Relaxed structures: Fm-3m HfN(100) on P-3m1 TiSe2(0001)

8 cells of HfN(100) on 7 of TiSe2(0001), with [01-1] along [1-100]; the film is strained by −2.8% and −3.8% in the plane and +1.2% along its normal. The learned potential PET-MAD placed the film on the substrate, for up to three pairs of terminations. DFT then relaxed up to 6 Å on each side of the interface, with the rest of the substrate held and the rest of the film rigid, and the same atoms of each slab alone.

The interface (48 Hf, 48 N, 28 Se and 14 Ti atoms), relaxed in r2SCAN+rVV10:
138
Lattice="0 6.1421 0 -12.4115 -3.0711 0 0 0 38.4" pbc="T T F"
Se -10.641 -2.047 7.564
Se -8.868 1.023 7.564
Se -5.322 1.023 7.564
Se -1.775 1.024 7.564
Se -7.095 4.095 7.564
Se -3.548 4.095 7.564
Se -0.002 4.095 7.564
Ti -10.647 -0.011 9.083
Ti -7.101 -0.011 9.083
Ti -3.554 -0.011 9.083
Ti -8.874 3.06 9.083
Ti -5.327 3.06 9.083
Ti -1.781 3.06 9.083
Ti -0.008 6.131 9.083
Se -8.868 -1.021 10.604
Se -5.322 -1.021 10.604
Se -10.642 2.05 10.604
Se -7.095 2.05 10.604
Se -3.549 2.05 10.604
Se -0.003 2.05 10.604
Se -1.776 5.121 10.604
Se -5.304 1.038 13.549
Se -7.096 4.109 13.549
Se -10.641 -2.058 13.562
Se -8.864 1.05 13.559
Se -1.76 1.014 13.562
Se -12.406 1.055 13.562
Se -3.537 4.121 13.559
Ti -10.636 -0.012 15.011
Ti -7.085 0.027 15.03
Ti -5.314 3.099 15.03
Ti -1.764 3.062 15.011
Ti -12.408 -3.042 15.075
Ti -3.565 0.03 15.053
Ti -8.835 3.102 15.052
Se -12.405 -0.985 16.617
Se -8.879 -0.997 16.607
Se -5.342 -1.018 16.625
Se -7.057 2.052 16.625
Se -3.519 2.073 16.607
Se -10.619 2.018 16.659
Se -1.778 5.09 16.66
Hf -12.4 2.09 18.882
Hf -9.319 2.085 19.222
Hf -3.069 5.155 19.225
Hf -12.4 -0.986 19.314
Hf -9.29 -0.987 19.279
Hf -6.176 -0.987 19.263
Hf -6.212 2.084 19.261
Hf -3.098 2.084 19.279
N -10.871 -2.53 19.379
N -7.751 0.541 19.387
N -1.517 0.541 19.379
N -10.873 0.555 19.389
N -4.637 0.556 19.384
N -7.751 3.627 19.384
N -4.636 3.612 19.386
N -1.515 3.626 19.39
N -9.301 2.085 21.446
N -3.087 5.157 21.447
N -12.399 -0.985 21.518
N -9.307 -0.985 21.485
N -6.193 -0.985 21.479
N -12.399 2.086 21.475
N -6.194 2.086 21.478
N -3.08 2.086 21.485
Hf -10.861 -2.531 21.64
Hf -7.752 0.549 21.642
Hf -1.526 0.539 21.64
Hf -10.862 0.562 21.637
Hf -4.635 0.553 21.643
Hf -7.752 3.623 21.643
Hf -4.636 3.621 21.642
Hf -1.527 3.633 21.637
Hf -12.4 -0.986 23.82
Hf -9.299 -0.986 23.814
Hf -6.192 -0.986 23.812
Hf -12.399 2.087 23.848
Hf -9.299 2.086 23.809
Hf -6.195 2.086 23.811
Hf -3.089 2.085 23.814
Hf -3.088 5.157 23.81
N -10.849 -2.522 23.955
N -4.644 0.55 23.961
N -1.538 0.548 23.956
N -10.849 0.552 23.956
N -7.745 0.55 23.961
N -7.745 3.621 23.96
N -4.643 3.621 23.96
N -1.538 3.623 23.956
Hf -10.848 -2.521 26.175
N -12.399 -0.985 26.175
N -9.296 -0.985 26.175
N -6.194 -0.985 26.175
Hf -10.848 0.55 26.175
Hf -7.745 0.55 26.175
Hf -4.642 0.55 26.175
Hf -1.539 0.55 26.175
N -12.399 2.086 26.175
N -9.296 2.086 26.175
N -6.194 2.086 26.175
N -3.091 2.086 26.175
Hf -7.745 3.621 26.175
Hf -4.642 3.621 26.175
Hf -1.539 3.621 26.175
N -3.091 5.157 26.175
N -10.845 -2.521 28.459
Hf -12.398 -0.986 28.454
Hf -9.295 -0.986 28.454
Hf -6.192 -0.986 28.454
N -10.845 0.55 28.459
N -7.742 0.55 28.459
N -4.639 0.55 28.459
N -1.536 0.55 28.459
Hf -12.398 2.085 28.454
Hf -9.295 2.085 28.454
Hf -6.192 2.085 28.454
Hf -3.09 2.085 28.454
N -7.742 3.621 28.459
N -4.639 3.621 28.459
N -1.536 3.621 28.459
Hf -3.09 5.156 28.454
Hf -10.843 -2.521 30.634
Hf -10.843 0.55 30.634
Hf -7.74 0.55 30.634
Hf -4.637 0.55 30.634
Hf -1.535 0.55 30.634
Hf -7.74 3.621 30.634
Hf -4.637 3.622 30.634
Hf -1.535 3.621 30.634
N -12.394 -0.985 30.873
N -9.291 -0.985 30.873
N -6.188 -0.985 30.873
N -12.394 2.086 30.873
N -9.291 2.086 30.873
N -6.188 2.086 30.873
N -3.085 2.086 30.873
N -3.085 5.157 30.873

The strained slab of Fm-3m HfN(100) alone (48 Hf and 48 N atoms), relaxed in r2SCAN+rVV10:
96
Lattice="0 6.1421 0 -12.4115 -3.0711 0 0 0 25.6" pbc="T T F"
N -10.848 -2.518 6.989
N -10.848 0.553 6.989
N -7.745 0.552 6.989
N -4.642 0.553 6.989
N -1.539 0.552 6.989
N -7.745 3.624 6.989
N -4.642 3.624 6.989
N -1.539 3.624 6.989
Hf -12.399 -0.983 7.188
Hf -9.296 -0.983 7.188
Hf -6.194 -0.983 7.188
Hf -12.399 2.088 7.188
Hf -9.296 2.088 7.188
Hf -6.194 2.088 7.188
Hf -3.091 2.088 7.188
Hf -3.091 5.159 7.188
N -12.399 -0.983 9.338
N -9.296 -0.983 9.339
N -6.194 -0.983 9.338
N -12.399 2.088 9.339
N -9.296 2.088 9.339
N -6.194 2.088 9.338
N -3.091 2.088 9.338
N -3.091 5.159 9.338
Hf -10.848 -2.518 9.393
Hf -10.848 0.553 9.392
Hf -7.745 0.553 9.393
Hf -4.642 0.553 9.393
Hf -1.539 0.553 9.393
Hf -7.745 3.624 9.392
Hf -4.642 3.624 9.393
Hf -1.539 3.624 9.393
Hf -12.399 -0.983 11.606
Hf -9.296 -0.983 11.606
Hf -6.194 -0.983 11.606
Hf -12.399 2.088 11.606
Hf -9.296 2.088 11.606
Hf -6.194 2.088 11.606
Hf -3.091 2.088 11.606
Hf -3.091 5.159 11.606
N -10.848 -2.518 11.692
N -10.848 0.553 11.692
N -7.745 0.553 11.692
N -4.642 0.553 11.693
N -1.539 0.553 11.693
N -7.745 3.624 11.692
N -4.642 3.624 11.693
N -1.539 3.624 11.693
Hf -10.848 -2.518 13.937
N -12.399 -0.983 13.937
N -9.296 -0.983 13.937
N -6.194 -0.983 13.937
Hf -10.848 0.553 13.937
Hf -7.745 0.553 13.937
Hf -4.642 0.553 13.937
Hf -1.539 0.553 13.937
N -12.399 2.088 13.937
N -9.296 2.088 13.937
N -6.194 2.088 13.937
N -3.091 2.088 13.937
Hf -7.745 3.624 13.937
Hf -4.642 3.624 13.937
Hf -1.539 3.624 13.937
N -3.091 5.159 13.937
N -10.845 -2.519 16.221
Hf -12.398 -0.984 16.216
Hf -9.295 -0.984 16.216
Hf -6.192 -0.984 16.216
N -10.845 0.552 16.221
N -7.742 0.552 16.221
N -4.639 0.552 16.221
N -1.536 0.552 16.221
Hf -12.398 2.087 16.216
Hf -9.295 2.087 16.216
Hf -6.192 2.087 16.216
Hf -3.09 2.087 16.216
N -7.742 3.623 16.221
N -4.639 3.623 16.221
N -1.536 3.623 16.221
Hf -3.09 5.159 16.216
Hf -10.843 -2.518 18.396
Hf -10.843 0.553 18.396
Hf -7.74 0.553 18.396
Hf -4.637 0.553 18.396
Hf -1.534 0.553 18.396
Hf -7.74 3.624 18.396
Hf -4.637 3.624 18.396
Hf -1.534 3.624 18.396
N -12.394 -0.982 18.636
N -9.291 -0.982 18.636
N -6.188 -0.982 18.636
N -12.394 2.089 18.636
N -9.291 2.089 18.636
N -6.188 2.089 18.636
N -3.085 2.089 18.636
N -3.085 5.16 18.636
